Relaxed structures: Fm-3m Ni(111) on Fm-3m Li2O(111)

7 cells of Ni(111) on 4 of Li2O(111), with [3-1-2] along [10-1]; the film is strained by −0.5% and −0.5% in the plane and +0.6% along its normal. The learned potential PET-MAD placed the film on the substrate, for up to three pairs of terminations. DFT then relaxed up to 6 Å on each side of the interface, with the rest of the substrate held and the rest of the film rigid, and the same atoms of each slab alone.

The interface (Li56Ni42O28), relaxed in r2SCAN+rVV10:
126
Lattice="6.4555 0 0 -3.2277 5.5906 0 0 0 43.2" pbc="T T F"
Li 0.002 1.861 6.858
Li 3.23 1.861 6.858
Li -1.612 4.657 6.858
Li 1.616 4.657 6.858
O -1.611 2.794 7.485
O 1.616 2.794 7.485
O -3.225 5.589 7.485
O 0.003 5.589 7.485
Li 1.618 0.932 8.144
Li 4.846 0.932 8.144
Li 0.004 3.727 8.144
Li 3.232 3.727 8.144
Li 1.614 2.793 9.455
Li 4.842 2.793 9.455
Li 0 5.588 9.455
Li 3.228 5.588 9.455
O 1.619 0.931 10.113
O 4.846 0.931 10.113
O 0.005 3.726 10.113
O 3.232 3.726 10.113
Li 0.001 1.862 10.759
Li 3.229 1.862 10.759
Li -1.613 4.657 10.759
Li 1.615 4.657 10.759
Li 1.614 0.932 12.065
Li 4.842 0.932 12.065
Li 0 3.727 12.065
Li 3.228 3.727 12.065
O 0 1.864 12.723
O 3.228 1.864 12.723
O -1.614 4.659 12.723
O 1.614 4.659 12.723
Li 0 0 13.382
Li 3.228 0 13.382
Li -1.614 2.795 13.382
Li 1.614 2.795 13.382
Li 0 1.864 14.7
Li 3.228 1.864 14.7
Li -1.614 4.659 14.7
Li 1.614 4.659 14.7
O 0 0 15.359
O 3.228 0 15.359
O -1.614 2.795 15.359
O 1.614 2.795 15.359
Li 1.614 0.932 16.018
Li 4.842 0.932 16.018
Li 0 3.727 16.018
Li 3.228 3.727 16.018
Li 0 0 17.335
Li 3.228 0 17.335
Li -1.614 2.795 17.335
Li 1.614 2.795 17.335
O 1.614 0.932 17.994
O 4.842 0.932 17.994
O 0 3.727 17.994
O 3.228 3.727 17.994
Li 0 1.864 18.653
Li 3.228 1.864 18.653
Li -1.614 4.659 18.653
Li 1.614 4.659 18.653
Li 1.613 0.932 19.958
Li 4.843 0.933 19.96
Li -0.001 3.728 19.961
Li 3.227 3.728 19.961
O 0 1.862 20.611
O 3.225 1.865 20.611
O -1.613 4.661 20.611
O 1.613 4.66 20.616
Li 0.005 0 21.263
Li 3.225 0.007 21.261
Li -1.615 2.796 21.261
Li 1.61 2.793 21.261
Li -0.008 1.863 22.595
Li 3.228 1.873 22.596
Li -1.608 4.655 22.596
Li 1.612 4.66 22.588
O 3.228 0.01 23.23
O -1.615 2.797 23.209
O 1.605 2.795 23.229
O -3.222 5.587 23.231
Li 1.612 0.934 23.887
Li 4.828 0.924 23.89
Li 0.012 3.722 23.891
Li 3.225 3.744 23.891
Ni 2.99 0.64 26.248
Ni 1.142 2.281 26.249
Ni -2.583 5.452 26.244
Ni 1.592 4.655 26.301
Ni 5.294 1.478 26.354
Ni 3.444 3.036 26.353
Ni -0.737 3.858 26.351
Ni 1.595 0.93 28.244
Ni 5.746 0.131 28.289
Ni 3.898 1.718 28.304
Ni -0.238 2.531 28.303
Ni 2.055 3.326 28.291
Ni -2.102 4.133 28.301
Ni 0.212 4.924 28.289
Ni 4.36 0.396 30.294
Ni 0.215 1.195 30.285
Ni 2.514 1.993 30.285
Ni 4.823 2.794 30.297
Ni 0.675 3.592 30.294
Ni 2.977 4.394 30.294
Ni -1.173 5.193 30.284
Ni 2.978 0.665 32.302
Ni 5.283 1.464 32.302
Ni 1.133 2.262 32.302
Ni 3.439 3.061 32.302
Ni -0.711 3.86 32.302
Ni 1.594 4.658 32.302
Ni -2.556 5.457 32.302
Ni 5.744 0.133 34.316
Ni 1.594 0.931 34.316
Ni 3.9 1.73 34.316
Ni -0.25 2.529 34.316
Ni 2.055 3.327 34.316
Ni -2.095 4.126 34.316
Ni 0.211 4.924 34.316
Ni 4.361 0.399 36.331
Ni 0.211 1.197 36.331
Ni 2.516 1.996 36.331
Ni 4.822 2.795 36.331
Ni 0.672 3.593 36.331
Ni 2.977 4.392 36.331
Ni -1.173 5.191 36.331

The strained slab of Fm-3m Ni(111) alone (Ni42), relaxed in r2SCAN+rVV10:
42
Lattice="6.4555 0 0 -3.2277 5.5906 0 0 0 24" pbc="T T F"
Ni 2.974 0.658 6.988
Ni 5.28 1.457 6.988
Ni 1.13 2.256 6.988
Ni 3.435 3.054 6.988
Ni -0.715 3.853 6.988
Ni 1.591 4.652 6.988
Ni -2.559 5.45 6.988
Ni 5.744 0.129 8.979
Ni 1.594 0.927 8.979
Ni 3.899 1.726 8.979
Ni -0.251 2.525 8.979
Ni 2.055 3.323 8.979
Ni -2.095 4.122 8.979
Ni 0.211 4.92 8.979
Ni 4.36 0.396 10.988
Ni 0.21 1.194 10.988
Ni 2.516 1.993 10.988
Ni 4.821 2.792 10.988
Ni 0.672 3.59 10.988
Ni 2.977 4.389 10.988
Ni -1.173 5.188 10.988
Ni 2.977 0.663 13.007
Ni 5.283 1.462 13.007
Ni 1.133 2.26 13.007
Ni 3.438 3.059 13.007
Ni -0.712 3.858 13.007
Ni 1.594 4.656 13.007
Ni -2.556 5.455 13.007
Ni 5.744 0.131 15.022
Ni 1.594 0.929 15.022
Ni 3.9 1.728 15.022
Ni -0.25 2.526 15.022
Ni 2.055 3.325 15.022
Ni -2.095 4.124 15.022
Ni 0.211 4.922 15.022
Ni 4.361 0.397 17.036
Ni 0.211 1.195 17.036
Ni 2.516 1.994 17.036
Ni 4.822 2.793 17.036
Ni 0.672 3.591 17.036
Ni 2.977 4.39 17.036
Ni -1.173 5.189 17.036
